Relaxed crystal structures

ThTi2O6 (C2/m), relaxed in PBE:
{"group": "C2/m", "cell": {"a": 9.947, "b": 3.841, "c": 7.087, "beta": 119.27}, "sites": [["Th", "2a", 0, 0, 0], ["Ti", "4i", 0.1767, 0, 0.6074], ["O", "4i", 0.0252, 0, 0.6896], ["O", "4i", 0.2786, 0, 0.4047], ["O", "4i", 0.3456, 0, 0.8904]]}

ThRu2Si2 (I4/mmm), relaxed in PBE:
{"group": "I4/mmm", "cell": {"a": 4.217, "c": 9.784}, "sites": [["Th", "2a", 0, 0, 0], ["Ru", "4d", 0, 0.5, 0.25], ["Si", "4e", 0, 0, 0.3679]]}

ThIrSi (I41md), relaxed in PBE:
{"group": "I4_1md", "cell": {"a": 4.192, "c": 14.394}, "sites": [["Th", "4a", 0, 0, 0], ["Ir", "4a", 0, 0, 0.5916], ["Si", "4a", 0, 0, 0.4231]]}

ThIrAs (I41md), relaxed in PBE:
{"group": "I4_1md", "cell": {"a": 4.124, "c": 15.245}, "sites": [["Th", "4a", 0, 0, 0], ["Ir", "4a", 0, 0, 0.5786], ["As", "4a", 0, 0, 0.4161]]}

ThIrAs (F-43m), relaxed in PBE:
{"group": "F-43m", "cell": {"a": 6.577}, "sites": [["Th", "4a", 0, 0, 0], ["As", "4b", 0.5, 0.5, 0.5], ["Ir", "4c", 0.25, 0.25, 0.25]]}

ThRhSb (F-43m), relaxed in PBE:
{"group": "F-43m", "cell": {"a": 6.722}, "sites": [["Th", "4a", 0, 0, 0], ["Sb", "4b", 0.5, 0.5, 0.5], ["Rh", "4c", 0.25, 0.25, 0.25]]}

ThCo2Si2 (I4/mmm), relaxed in PBE:
{"group": "I4/mmm", "cell": {"a": 4.044, "c": 9.625}, "sites": [["Th", "2a", 0, 0, 0], ["Co", "4d", 0, 0.5, 0.25], ["Si", "4e", 0, 0, 0.3662]]}

ThFe2Si2 (I4/mmm), relaxed in PBE:
{"group": "I4/mmm", "cell": {"a": 4.041, "c": 9.624}, "sites": [["Th", "2a", 0, 0, 0], ["Fe", "4d", 0, 0.5, 0.25], ["Si", "4e", 0, 0, 0.3618]]}

ThAs2O7 (C2/c), relaxed in PBE:
{"group": "C2/c", "cell": {"a": 10.525, "b": 5.893, "c": 15.17, "beta": 117.84}, "sites": [["Th", "4a", 0, 0, 0], ["As", "8f", 0.4159, 0.9784, 0.1282], ["O", "8f", 0.2414, 0.9361, 0.0973], ["O", "8f", 0.4961, 0.7359, 0.122], ["O", "8f", 0.4393, 0.1913, 0.0628], ["O", "4e", 0, 0.5939, 0.25]]}

ThTc2Si2 (I4/mmm), relaxed in PBE:
{"group": "I4/mmm", "cell": {"a": 4.247, "c": 9.911}, "sites": [["Th", "2a", 0, 0, 0], ["Tc", "4d", 0, 0.5, 0.25], ["Si", "4e", 0, 0, 0.3707]]}
